Relaxed structures from a DFT study of these cases:
- a 2-atom Sn cluster on bare θ-TaN(0001), ending in Ta
- a single Sn adatom on bare θ-TaN(0001), ending in Ta
- a 3-atom Sn cluster on bare θ-TaN(0001), ending in Ta
- a 4-atom Sn cluster on bare θ-TaN(0001), ending in Ta

They can include metastable forms and reference structures, such as a clean host or a free molecule. Learned potentials proposed many of the starting structures, and made any amorphous part.

A slab (N36Sn3Ta48), relaxed in PBEsol with the first 36 atoms held:
87
Lattice="10.1499 0 0 -5.0749 8.79 0 0 0 27.1" pbc="T T F"
Ta 0 0 2
Ta 5.075 0 2
Ta 2.537 1.465 2
Ta 7.612 1.465 2
Ta 0 2.93 2
Ta 5.075 2.93 2
Ta -2.538 4.395 2
Ta 2.537 4.395 2
Ta 0 5.86 2
Ta 5.075 5.86 2
Ta -2.538 7.325 2
Ta 2.537 7.325 2
N 3.383 0 3.44
N 8.458 0 3.44
N 0.846 1.465 3.44
N 5.921 1.465 3.44
N -1.692 2.93 3.44
N 3.383 2.93 3.44
N 0.846 4.395 3.44
N 5.921 4.395 3.44
N -1.692 5.86 3.44
N 3.383 5.86 3.44
N -4.229 7.325 3.44
N 0.846 7.325 3.44
Ta 0 0 4.88
Ta 5.075 0 4.88
Ta 2.537 1.465 4.88
Ta 7.612 1.465 4.88
Ta 0 2.93 4.88
Ta 5.075 2.93 4.88
Ta -2.538 4.395 4.88
Ta 2.537 4.395 4.88
Ta 0 5.86 4.88
Ta 5.075 5.86 4.88
Ta -2.538 7.325 4.88
Ta 2.537 7.325 4.88
N 3.384 0.001 6.317
N 8.458 -0.001 6.318
N 0.846 1.465 6.318
N 5.922 1.465 6.316
N -1.692 2.93 6.319
N 3.384 2.929 6.317
N 0.845 4.394 6.316
N 5.921 4.396 6.317
N -1.693 5.86 6.317
N 3.382 5.86 6.317
N -4.23 7.326 6.316
N 0.846 7.323 6.317
Ta 0 -0.001 7.759
Ta 2.539 1.465 7.759
Ta 7.611 1.465 7.76
Ta 0 2.931 7.76
Ta 5.078 2.931 7.754
Ta -2.539 4.397 7.76
Ta 2.537 4.392 7.754
Ta -0.003 5.858 7.754
Ta 5.072 5.862 7.754
Ta -2.538 7.328 7.754
Ta 2.536 7.323 7.759
Ta 0.002 8.789 7.754
N 0.853 1.465 9.169
N 5.914 1.464 9.159
N -1.695 2.935 9.171
N 3.397 2.936 9.161
N 0.849 4.401 9.159
N 5.909 4.404 9.162
N 3.381 5.845 9.161
N -1.694 5.874 9.162
N -4.226 7.319 9.159
N 0.833 7.316 9.161
N -1.679 8.784 9.161
N 3.379 8.784 9.169
Ta 2.584 1.467 10.623
Ta 7.588 1.463 10.61
Ta 0.014 2.95 10.61
Ta 5.091 2.943 10.619
Ta -2.559 4.431 10.624
Ta 2.543 4.376 10.617
Ta -0.02 5.851 10.618
Ta 5.056 5.867 10.618
Ta -2.534 7.344 10.618
Ta 2.512 7.287 10.624
Ta -5.065 8.772 10.607
Ta 0.012 8.775 10.617
Sn 0.964 1.444 13.017
Sn -1.733 3.009 13.007
Sn 3.344 8.678 13.017

A slab (N36Sn3Ta48, net moment 1.1 μB), relaxed in PBEsol with the first 36 atoms held:
87
Lattice="10.1499 0 0 -5.0749 8.79 0 0 0 27.1" pbc="T T F"
Ta 0 0 2
Ta 5.075 0 2
Ta 2.537 1.465 2
Ta 7.612 1.465 2
Ta 0 2.93 2
Ta 5.075 2.93 2
Ta -2.538 4.395 2
Ta 2.537 4.395 2
Ta 0 5.86 2
Ta 5.075 5.86 2
Ta -2.538 7.325 2
Ta 2.537 7.325 2
N 3.383 0 3.44
N 8.458 0 3.44
N 0.846 1.465 3.44
N 5.921 1.465 3.44
N -1.692 2.93 3.44
N 3.383 2.93 3.44
N 0.846 4.395 3.44
N 5.921 4.395 3.44
N -1.692 5.86 3.44
N 3.383 5.86 3.44
N -4.229 7.325 3.44
N 0.846 7.325 3.44
Ta 0 0 4.88
Ta 5.075 0 4.88
Ta 2.537 1.465 4.88
Ta 7.612 1.465 4.88
Ta 0 2.93 4.88
Ta 5.075 2.93 4.88
Ta -2.538 4.395 4.88
Ta 2.537 4.395 4.88
Ta 0 5.86 4.88
Ta 5.075 5.86 4.88
Ta -2.538 7.325 4.88
Ta 2.537 7.325 4.88
N 8.457 0.002 6.315
N 0.846 1.465 6.316
N 5.92 1.466 6.316
N -1.692 2.931 6.316
N 3.384 2.93 6.317
N 0.848 4.395 6.316
N 5.92 4.395 6.321
N -1.692 5.859 6.317
N 3.384 5.86 6.316
N 0.845 7.325 6.316
N 5.92 7.324 6.316
N -1.693 8.788 6.316
Ta 10.148 0.001 7.754
Ta 2.537 1.463 7.754
Ta 7.611 1.467 7.757
Ta 0.002 2.931 7.754
Ta 5.075 2.931 7.763
Ta -2.538 4.395 7.763
Ta 2.54 4.395 7.758
Ta 0.002 5.859 7.754
Ta 5.075 5.859 7.763
Ta -2.539 7.322 7.758
Ta 2.537 7.327 7.754
Ta -0.002 8.788 7.754
N 8.451 0.011 9.165
N 0.846 1.465 9.159
N 5.921 1.453 9.158
N -1.682 2.924 9.158
N 3.373 2.925 9.161
N 0.86 4.395 9.165
N 5.922 4.393 9.197
N -1.682 5.866 9.161
N 3.371 5.865 9.159
N -4.228 7.338 9.159
N 0.846 7.325 9.159
N -1.699 8.777 9.165
Ta 10.134 0.016 10.613
Ta 2.533 1.44 10.613
Ta 7.599 1.487 10.624
Ta 0.021 2.939 10.614
Ta 5.051 2.874 10.619
Ta -2.478 4.388 10.619
Ta 2.562 4.396 10.628
Ta 0.023 5.851 10.613
Ta 5.045 5.912 10.618
Ta -2.551 7.304 10.628
Ta 2.532 7.347 10.613
Ta -0.019 8.776 10.614
Sn 5.874 4.47 12.842
Sn 6.229 3.776 15.4
Sn 6.252 3.293 17.977

A slab (N36Sn3Ta48, net moment 4 μB), relaxed in r2SCAN+rVV10 with the first 36 atoms held:
87
Lattice="10.1499 0 0 -5.0749 8.79 0 0 0 27.1" pbc="T T F"
Ta 0 0 2
Ta 5.075 0 2
Ta 2.537 1.465 2
Ta 7.612 1.465 2
Ta 0 2.93 2
Ta 5.075 2.93 2
Ta -2.538 4.395 2
Ta 2.537 4.395 2
Ta 0 5.86 2
Ta 5.075 5.86 2
Ta -2.538 7.325 2
Ta 2.537 7.325 2
N 3.383 0 3.44
N 8.458 0 3.44
N 0.846 1.465 3.44
N 5.921 1.465 3.44
N -1.692 2.93 3.44
N 3.383 2.93 3.44
N 0.846 4.395 3.44
N 5.921 4.395 3.44
N -1.692 5.86 3.44
N 3.383 5.86 3.44
N -4.229 7.325 3.44
N 0.846 7.325 3.44
Ta 0 0 4.88
Ta 5.075 0 4.88
Ta 2.537 1.465 4.88
Ta 7.612 1.465 4.88
Ta 0 2.93 4.88
Ta 5.075 2.93 4.88
Ta -2.538 4.395 4.88
Ta 2.537 4.395 4.88
Ta 0 5.86 4.88
Ta 5.075 5.86 4.88
Ta -2.538 7.325 4.88
Ta 2.537 7.325 4.88
N 3.384 0.001 6.323
N 8.458 -0.001 6.324
N 0.846 1.465 6.324
N 5.922 1.465 6.322
N -1.692 2.931 6.324
N 3.384 2.929 6.323
N 0.845 4.394 6.322
N 5.921 4.396 6.323
N -1.693 5.86 6.323
N 3.382 5.86 6.323
N -4.23 7.326 6.322
N 0.846 7.324 6.323
Ta 0 -0.001 7.771
Ta 2.539 1.465 7.771
Ta 7.612 1.465 7.771
Ta 0 2.931 7.771
Ta 5.077 2.932 7.765
Ta -2.539 4.397 7.771
Ta 2.537 4.392 7.766
Ta -0.003 5.859 7.766
Ta 5.072 5.862 7.766
Ta -2.538 7.328 7.766
Ta 2.536 7.323 7.771
Ta 0.002 8.789 7.765
N 0.853 1.465 9.186
N 5.914 1.465 9.174
N -1.696 2.937 9.186
N 3.397 2.935 9.178
N 0.849 4.4 9.174
N 5.909 4.405 9.178
N 3.381 5.845 9.178
N -1.695 5.875 9.178
N -4.226 7.32 9.174
N 0.834 7.316 9.178
N -1.678 8.785 9.178
N 3.379 8.783 9.186
Ta 7.588 1.465 10.638
Ta 5.092 2.943 10.648
Ta 0.012 2.951 10.638
Ta 2.541 4.373 10.648
Ta -0.021 5.852 10.648
Ta 5.054 5.868 10.648
Ta -2.535 7.347 10.648
Ta -5.063 8.769 10.638
Ta 0.017 8.776 10.648
Ta 2.583 1.465 10.653
Ta -2.56 4.434 10.653
Ta 2.515 7.286 10.653
Sn 0.959 1.464 13.05
Sn 8.402 3.023 13.05
Sn 3.325 8.692 13.05

A slab (N36Sn3Ta48), relaxed in RPBE with the first 36 atoms held:
87
Lattice="10.1499 0 0 -5.0749 8.79 0 0 0 27.1" pbc="T T F"
Ta 0 0 2
Ta 5.075 0 2
Ta 2.537 1.465 2
Ta 7.612 1.465 2
Ta 0 2.93 2
Ta 5.075 2.93 2
Ta -2.538 4.395 2
Ta 2.537 4.395 2
Ta 0 5.86 2
Ta 5.075 5.86 2
Ta -2.538 7.325 2
Ta 2.537 7.325 2
N 3.383 0 3.44
N 8.458 0 3.44
N 0.846 1.465 3.44
N 5.921 1.465 3.44
N -1.692 2.93 3.44
N 3.383 2.93 3.44
N 0.846 4.395 3.44
N 5.921 4.395 3.44
N -1.692 5.86 3.44
N 3.383 5.86 3.44
N -4.229 7.325 3.44
N 0.846 7.325 3.44
Ta 0 0 4.88
Ta 5.075 0 4.88
Ta 2.537 1.465 4.88
Ta 7.612 1.465 4.88
Ta 0 2.93 4.88
Ta 5.075 2.93 4.88
Ta -2.538 4.395 4.88
Ta 2.537 4.395 4.88
Ta 0 5.86 4.88
Ta 5.075 5.86 4.88
Ta -2.538 7.325 4.88
Ta 2.537 7.325 4.88
N 3.384 0.001 6.346
N 8.458 -0.001 6.347
N 0.846 1.465 6.347
N 5.922 1.465 6.345
N -1.692 2.931 6.347
N 3.384 2.929 6.346
N 0.845 4.394 6.345
N 5.92 4.396 6.346
N -1.693 5.861 6.346
N 3.382 5.859 6.346
N -4.23 7.326 6.345
N 0.846 7.324 6.346
Ta 0 0 7.816
Ta 2.539 1.465 7.814
Ta 7.612 1.465 7.816
Ta 0 2.93 7.816
Ta 5.078 2.931 7.809
Ta -2.539 4.397 7.814
Ta 2.537 4.392 7.809
Ta -0.003 5.858 7.809
Ta 5.072 5.862 7.809
Ta -2.538 7.328 7.809
Ta 2.536 7.323 7.814
Ta 0.003 8.789 7.809
N 5.917 1.465 9.245
N 3.397 2.936 9.246
N 0.847 4.398 9.245
N 5.909 4.404 9.246
N 3.381 5.845 9.245
N -1.694 5.875 9.246
N -4.228 7.322 9.245
N 0.834 7.316 9.246
N -1.678 8.784 9.246
N 0.853 1.465 9.254
N -1.696 2.936 9.254
N 3.379 8.784 9.254
Ta 2.581 1.465 10.733
Ta 7.592 1.465 10.729
Ta 0.01 2.948 10.729
Ta 5.091 2.943 10.733
Ta -2.559 4.433 10.733
Ta 2.54 4.375 10.732
Ta -0.02 5.852 10.733
Ta 5.055 5.868 10.733
Ta -2.535 7.346 10.733
Ta 2.515 7.287 10.733
Ta -5.065 8.773 10.73
Ta 0.016 8.777 10.733
Sn 1 1.464 13.216
Sn 8.381 3.059 13.216
Sn 3.305 8.657 13.216

A slab (N36Sn3Ta48, net moment 3.6 μB), relaxed in r2SCAN+rVV10 with the first 36 atoms held:
87
Lattice="10.1499 0 0 -5.0749 8.79 0 0 0 27.1" pbc="T T F"
Ta 0 0 2
Ta 5.075 0 2
Ta 2.537 1.465 2
Ta 7.612 1.465 2
Ta 0 2.93 2
Ta 5.075 2.93 2
Ta -2.538 4.395 2
Ta 2.537 4.395 2
Ta 0 5.86 2
Ta 5.075 5.86 2
Ta -2.538 7.325 2
Ta 2.537 7.325 2
N 3.383 0 3.44
N 8.458 0 3.44
N 0.846 1.465 3.44
N 5.921 1.465 3.44
N -1.692 2.93 3.44
N 3.383 2.93 3.44
N 0.846 4.395 3.44
N 5.921 4.395 3.44
N -1.692 5.86 3.44
N 3.383 5.86 3.44
N -4.229 7.325 3.44
N 0.846 7.325 3.44
Ta 0 0 4.88
Ta 5.075 0 4.88
Ta 2.537 1.465 4.88
Ta 7.612 1.465 4.88
Ta 0 2.93 4.88
Ta 5.075 2.93 4.88
Ta -2.538 4.395 4.88
Ta 2.537 4.395 4.88
Ta 0 5.86 4.88
Ta 5.075 5.86 4.88
Ta -2.538 7.325 4.88
Ta 2.537 7.325 4.88
N 8.459 0.002 6.323
N 0.847 1.465 6.325
N 5.919 1.463 6.322
N -1.691 2.932 6.323
N 3.381 2.93 6.322
N 0.846 4.393 6.323
N 5.92 4.398 6.323
N -1.692 5.859 6.323
N 3.383 5.859 6.323
N -4.229 7.327 6.324
N 0.845 7.324 6.323
N -1.691 8.789 6.323
Ta -0.001 0.004 7.771
Ta 2.538 1.465 7.768
Ta 7.611 1.469 7.767
Ta 0.002 2.93 7.771
Ta 5.073 2.93 7.762
Ta -2.539 4.397 7.77
Ta 2.535 4.393 7.768
Ta -0.001 5.856 7.766
Ta 5.075 5.865 7.77
Ta -2.536 7.323 7.769
Ta 2.539 7.325 7.766
Ta 0 8.787 7.773
N 8.455 0.009 9.197
N 0.855 1.466 9.189
N 5.914 1.457 9.175
N -1.683 2.943 9.169
N 3.368 2.927 9.17
N 0.847 4.389 9.19
N 5.917 4.414 9.19
N -1.693 5.852 9.185
N 3.378 5.857 9.176
N -4.218 7.34 9.176
N 0.848 7.31 9.172
N -1.69 8.778 9.187
Ta 0.015 0.026 10.649
Ta 7.599 1.52 10.624
Ta 5.055 2.942 10.6
Ta 0.01 5.816 10.643
Ta 2.516 7.307 10.627
Ta 2.564 1.434 10.658
Ta -0.009 2.921 10.671
Ta -2.541 4.408 10.656
Ta 2.54 4.389 10.659
Ta 5.054 5.916 10.656
Ta -2.536 7.331 10.656
Ta 0.008 8.748 10.668
Sn 8.378 0.097 13.021
Sn 5.269 4.463 13.042
Sn 5.51 1.494 13.08

A slab (N36Sn3Ta48), relaxed in RPBE with the first 36 atoms held:
87
Lattice="10.1499 0 0 -5.0749 8.79 0 0 0 27.1" pbc="T T F"
Ta 0 0 2
Ta 5.075 0 2
Ta 2.537 1.465 2
Ta 7.612 1.465 2
Ta 0 2.93 2
Ta 5.075 2.93 2
Ta -2.538 4.395 2
Ta 2.537 4.395 2
Ta 0 5.86 2
Ta 5.075 5.86 2
Ta -2.538 7.325 2
Ta 2.537 7.325 2
N 3.383 0 3.44
N 8.458 0 3.44
N 0.846 1.465 3.44
N 5.921 1.465 3.44
N -1.692 2.93 3.44
N 3.383 2.93 3.44
N 0.846 4.395 3.44
N 5.921 4.395 3.44
N -1.692 5.86 3.44
N 3.383 5.86 3.44
N -4.229 7.325 3.44
N 0.846 7.325 3.44
Ta 0 0 4.88
Ta 5.075 0 4.88
Ta 2.537 1.465 4.88
Ta 7.612 1.465 4.88
Ta 0 2.93 4.88
Ta 5.075 2.93 4.88
Ta -2.538 4.395 4.88
Ta 2.537 4.395 4.88
Ta 0 5.86 4.88
Ta 5.075 5.86 4.88
Ta -2.538 7.325 4.88
Ta 2.537 7.325 4.88
N 8.457 0.001 6.345
N 0.847 1.466 6.346
N 5.92 1.465 6.347
N -1.692 2.93 6.347
N 3.384 2.93 6.345
N 0.847 4.394 6.346
N 5.92 4.395 6.347
N -1.692 5.859 6.345
N 3.383 5.861 6.346
N -4.231 7.326 6.346
N 0.845 7.324 6.346
N -1.692 8.789 6.346
Ta -0.001 0.003 7.81
Ta 2.539 1.464 7.809
Ta 7.612 1.465 7.816
Ta 0.002 2.931 7.814
Ta 5.075 2.929 7.816
Ta -2.538 4.395 7.817
Ta 2.54 4.396 7.81
Ta 0 5.857 7.809
Ta 5.074 5.862 7.814
Ta -2.54 7.323 7.809
Ta 2.535 7.327 7.809
Ta -0.001 8.788 7.813
N 0.857 1.462 9.246
N 3.38 2.93 9.246
N 0.859 4.399 9.246
N -1.69 5.862 9.246
N 3.373 5.869 9.246
N -4.232 7.339 9.246
N 0.843 7.311 9.245
N -1.703 8.781 9.245
N 3.385 8.788 9.245
N 5.917 1.459 9.254
N -1.684 2.93 9.254
N 5.917 4.401 9.256
Ta 0 0.021 10.733
Ta 7.62 1.447 10.729
Ta 2.552 1.452 10.732
Ta 0.044 2.933 10.733
Ta 5.054 2.926 10.73
Ta -2.525 4.414 10.73
Ta 2.556 4.406 10.733
Ta 0.004 5.84 10.732
Ta 5.055 5.897 10.733
Ta -2.557 7.316 10.733
Ta 2.519 7.333 10.732
Ta -0.024 8.751 10.732
Sn 5.849 1.309 13.222
Sn -1.527 2.899 13.216
Sn 5.834 4.515 13.213

A slab (N36Sn4Ta48), relaxed in PBEsol with the first 36 atoms held:
88
Lattice="10.1499 0 0 -5.0749 8.79 0 0 0 27.1" pbc="T T F"
Ta 0 0 2
Ta 5.075 0 2
Ta 2.537 1.465 2
Ta 7.612 1.465 2
Ta 0 2.93 2
Ta 5.075 2.93 2
Ta -2.538 4.395 2
Ta 2.537 4.395 2
Ta 0 5.86 2
Ta 5.075 5.86 2
Ta -2.538 7.325 2
Ta 2.537 7.325 2
N 3.383 0 3.44
N 8.458 0 3.44
N 0.846 1.465 3.44
N 5.921 1.465 3.44
N -1.692 2.93 3.44
N 3.383 2.93 3.44
N 0.846 4.395 3.44
N 5.921 4.395 3.44
N -1.692 5.86 3.44
N 3.383 5.86 3.44
N -4.229 7.325 3.44
N 0.846 7.325 3.44
Ta 0 0 4.88
Ta 5.075 0 4.88
Ta 2.537 1.465 4.88
Ta 7.612 1.465 4.88
Ta 0 2.93 4.88
Ta 5.075 2.93 4.88
Ta -2.538 4.395 4.88
Ta 2.537 4.395 4.88
Ta 0 5.86 4.88
Ta 5.075 5.86 4.88
Ta -2.538 7.325 4.88
Ta 2.537 7.325 4.88
N 3.384 0.001 6.318
N 8.457 0 6.32
N 0.846 1.466 6.318
N 5.923 1.464 6.318
N 3.385 2.929 6.318
N 8.457 2.929 6.318
N 0.845 4.395 6.316
N 5.92 4.396 6.318
N -1.694 5.862 6.319
N 3.383 5.86 6.317
N -4.229 7.326 6.317
N 0.846 7.324 6.317
Ta 0.001 0 7.758
Ta 2.539 1.469 7.756
Ta 7.613 1.463 7.764
Ta 0 2.932 7.757
Ta 5.079 2.93 7.754
Ta 2.538 4.394 7.752
Ta 7.611 4.395 7.756
Ta -0.005 5.86 7.757
Ta 5.072 5.861 7.756
Ta -2.538 7.329 7.757
Ta 2.535 7.322 7.758
Ta 0.002 8.789 7.755
N 3.398 0.015 9.157
N 0.854 1.478 9.171
N 5.916 1.455 9.171
N 3.397 2.938 9.164
N 8.459 2.924 9.169
N 0.852 4.403 9.155
N 5.899 4.402 9.157
N 3.386 5.845 9.162
N -1.698 5.873 9.176
N 0.829 7.314 9.163
N 5.919 7.317 9.162
N 3.379 8.779 9.174
Ta 7.595 1.449 10.639
Ta 2.569 1.479 10.614
Ta 5.085 2.924 10.621
Ta 0.004 2.966 10.607
Ta 2.544 4.388 10.618
Ta 7.569 4.399 10.595
Ta -0.005 5.855 10.626
Ta 5.067 5.867 10.631
Ta 2.518 7.272 10.618
Ta -2.538 7.377 10.621
Ta -5.071 8.785 10.597
Ta 0.004 8.767 10.626
Sn 0.813 1.419 13.015
Sn 8.295 3.014 13.009
Sn -2.328 5.972 13.03
Sn 3.414 8.455 13.023

A slab (N36Sn4Ta48), relaxed in PBEsol with the first 36 atoms held:
88
Lattice="10.1499 0 0 -5.0749 8.79 0 0 0 27.1" pbc="T T F"
Ta 0 0 2
Ta 5.075 0 2
Ta 2.537 1.465 2
Ta 7.612 1.465 2
Ta 0 2.93 2
Ta 5.075 2.93 2
Ta -2.538 4.395 2
Ta 2.537 4.395 2
Ta 0 5.86 2
Ta 5.075 5.86 2
Ta -2.538 7.325 2
Ta 2.537 7.325 2
N 3.383 0 3.44
N 8.458 0 3.44
N 0.846 1.465 3.44
N 5.921 1.465 3.44
N -1.692 2.93 3.44
N 3.383 2.93 3.44
N 0.846 4.395 3.44
N 5.921 4.395 3.44
N -1.692 5.86 3.44
N 3.383 5.86 3.44
N -4.229 7.325 3.44
N 0.846 7.325 3.44
Ta 0 0 4.88
Ta 5.075 0 4.88
Ta 2.537 1.465 4.88
Ta 7.612 1.465 4.88
Ta 0 2.93 4.88
Ta 5.075 2.93 4.88
Ta -2.538 4.395 4.88
Ta 2.537 4.395 4.88
Ta 0 5.86 4.88
Ta 5.075 5.86 4.88
Ta -2.538 7.325 4.88
Ta 2.537 7.325 4.88
N 3.383 0.001 6.317
N 8.457 0 6.318
N 0.845 1.465 6.318
N 5.92 1.468 6.318
N -1.693 2.931 6.319
N 3.383 2.929 6.318
N 0.845 4.393 6.319
N 5.92 4.398 6.319
N -1.691 5.861 6.317
N 3.385 5.86 6.319
N -4.229 7.324 6.321
N 0.846 7.325 6.316
Ta -0.001 0.001 7.758
Ta 5.076 0.002 7.752
Ta 2.538 1.463 7.757
Ta 7.608 1.465 7.757
Ta -0.004 2.928 7.758
Ta 5.073 2.934 7.755
Ta -2.538 4.397 7.756
Ta 2.538 4.393 7.756
Ta 0.002 5.856 7.756
Ta 5.076 5.862 7.766
Ta -2.534 7.326 7.758
Ta 2.535 7.324 7.758
N 3.395 0.011 9.161
N 8.443 0 9.173
N 0.854 1.468 9.162
N 5.909 1.474 9.166
N 3.389 2.909 9.158
N 8.437 2.935 9.16
N 0.837 4.384 9.176
N 5.931 4.398 9.174
N -1.674 5.851 9.162
N 3.387 5.864 9.171
N -4.217 7.329 9.175
N 0.835 7.327 9.155
Ta 0.006 0.006 10.598
Ta 5.08 0.009 10.618
Ta 2.536 1.456 10.633
Ta 7.584 1.482 10.617
Ta -0.045 2.903 10.624
Ta 5.076 2.945 10.623
Ta -2.521 4.41 10.627
Ta 2.552 4.354 10.595
Ta 0.004 5.858 10.625
Ta 5.098 5.859 10.646
Ta -2.478 7.335 10.617
Ta 2.501 7.306 10.609
Sn 1.066 3.793 13.032
Sn 3.43 5.622 13.019
Sn -3.904 7.537 13.029
Sn 3.477 8.726 13.016

A slab (N36Sn4Ta48), relaxed in PBEsol with the first 36 atoms held:
88
Lattice="10.1499 0 0 -5.0749 8.79 0 0 0 27.1" pbc="T T F"
Ta 0 0 2
Ta 5.075 0 2
Ta 2.537 1.465 2
Ta 7.612 1.465 2
Ta 0 2.93 2
Ta 5.075 2.93 2
Ta -2.538 4.395 2
Ta 2.537 4.395 2
Ta 0 5.86 2
Ta 5.075 5.86 2
Ta -2.538 7.325 2
Ta 2.537 7.325 2
N 3.383 0 3.44
N 8.458 0 3.44
N 0.846 1.465 3.44
N 5.921 1.465 3.44
N -1.692 2.93 3.44
N 3.383 2.93 3.44
N 0.846 4.395 3.44
N 5.921 4.395 3.44
N -1.692 5.86 3.44
N 3.383 5.86 3.44
N -4.229 7.325 3.44
N 0.846 7.325 3.44
Ta 0 0 4.88
Ta 5.075 0 4.88
Ta 2.537 1.465 4.88
Ta 7.612 1.465 4.88
Ta 0 2.93 4.88
Ta 5.075 2.93 4.88
Ta -2.538 4.395 4.88
Ta 2.537 4.395 4.88
Ta 0 5.86 4.88
Ta 5.075 5.86 4.88
Ta -2.538 7.325 4.88
Ta 2.537 7.325 4.88
N 3.385 0 6.316
N 8.46 0 6.319
N 0.848 1.464 6.318
N 5.92 1.467 6.319
N 3.383 2.932 6.318
N 8.457 2.929 6.316
N 0.844 4.394 6.318
N 5.919 4.396 6.318
N -1.692 5.858 6.318
N 3.382 5.861 6.316
N -4.227 7.326 6.318
N 0.845 7.323 6.319
Ta 0.005 0 7.757
Ta 5.076 0 7.76
Ta 2.541 1.465 7.755
Ta 7.612 1.464 7.76
Ta -0.003 2.927 7.755
Ta 5.072 2.935 7.757
Ta 2.535 4.398 7.755
Ta 7.611 4.391 7.755
Ta -0.003 5.855 7.756
Ta 5.072 5.863 7.755
Ta -2.534 7.325 7.755
Ta 2.537 7.326 7.76
N 3.38 0 9.168
N 8.469 0 9.173
N 0.862 1.477 9.162
N 5.915 1.475 9.173
N -1.69 2.933 9.168
N 3.365 2.939 9.162
N 0.846 4.375 9.163
N 5.922 4.415 9.162
N -1.71 5.851 9.163
N 3.385 5.857 9.168
N -4.212 7.314 9.162
N 0.84 7.316 9.173
Ta 0.053 0.001 10.617
Ta 2.556 1.488 10.627
Ta 7.619 1.476 10.61
Ta 0.011 2.902 10.627
Ta 5.049 2.977 10.617
Ta 2.508 4.4 10.627
Ta 7.582 4.39 10.627
Ta -0.027 5.813 10.617
Ta 5.085 5.888 10.627
Ta -2.519 7.302 10.627
Ta 2.543 7.313 10.608
Ta -0.013 8.789 10.608
Sn 5.751 1.735 12.95
Sn 3.701 8.779 12.949
Sn 0.688 7.051 12.95
Sn 6.766 0 15.053

A slab (N36Sn4Ta48, net moment 4 μB), relaxed in r2SCAN+rVV10 with the first 36 atoms held:
88
Lattice="10.1499 0 0 -5.0749 8.79 0 0 0 27.1" pbc="T T F"
Ta 0 0 2
Ta 5.075 0 2
Ta 2.537 1.465 2
Ta 7.612 1.465 2
Ta 0 2.93 2
Ta 5.075 2.93 2
Ta -2.538 4.395 2
Ta 2.537 4.395 2
Ta 0 5.86 2
Ta 5.075 5.86 2
Ta -2.538 7.325 2
Ta 2.537 7.325 2
N 3.383 0 3.44
N 8.458 0 3.44
N 0.846 1.465 3.44
N 5.921 1.465 3.44
N -1.692 2.93 3.44
N 3.383 2.93 3.44
N 0.846 4.395 3.44
N 5.921 4.395 3.44
N -1.692 5.86 3.44
N 3.383 5.86 3.44
N -4.229 7.325 3.44
N 0.846 7.325 3.44
Ta 0 0 4.88
Ta 5.075 0 4.88
Ta 2.537 1.465 4.88
Ta 7.612 1.465 4.88
Ta 0 2.93 4.88
Ta 5.075 2.93 4.88
Ta -2.538 4.395 4.88
Ta 2.537 4.395 4.88
Ta 0 5.86 4.88
Ta 5.075 5.86 4.88
Ta -2.538 7.325 4.88
Ta 2.537 7.325 4.88
N 3.383 0 6.322
N 8.457 0 6.323
N 0.845 1.464 6.323
N 5.92 1.468 6.323
N 3.383 2.929 6.323
N 8.457 2.93 6.324
N 0.845 4.393 6.324
N 5.92 4.398 6.324
N -1.691 5.861 6.323
N 3.385 5.86 6.325
N -4.229 7.324 6.326
N 0.846 7.325 6.321
Ta -0.001 0.001 7.769
Ta 5.075 0.002 7.763
Ta 2.538 1.463 7.768
Ta 7.608 1.464 7.768
Ta -0.004 2.928 7.769
Ta 5.073 2.934 7.767
Ta -2.538 4.397 7.767
Ta 2.538 4.394 7.767
Ta 0.002 5.856 7.766
Ta 5.077 5.862 7.778
Ta -2.534 7.325 7.769
Ta 2.536 7.324 7.769
N 3.395 0.01 9.177
N 8.443 -0.001 9.188
N 0.853 1.467 9.177
N 5.909 1.474 9.182
N 3.388 2.909 9.173
N 8.437 2.934 9.175
N 0.836 4.384 9.191
N 5.93 4.398 9.189
N -1.674 5.851 9.176
N 3.388 5.864 9.186
N -4.217 7.329 9.192
N 0.836 7.326 9.169
Ta 0.006 0.006 10.626
Ta 5.08 0.008 10.646
Ta 7.584 1.481 10.645
Ta 2.551 4.355 10.62
Ta -2.477 7.334 10.644
Ta 2.5 7.306 10.636
Ta 2.535 1.454 10.66
Ta -0.045 2.903 10.652
Ta 5.076 2.945 10.652
Ta -2.521 4.409 10.655
Ta 0.004 5.859 10.65
Ta 5.098 5.857 10.676
Sn 1.079 3.772 13.067
Sn 3.428 5.616 13.051
Sn -3.895 7.544 13.065
Sn 3.478 8.714 13.05
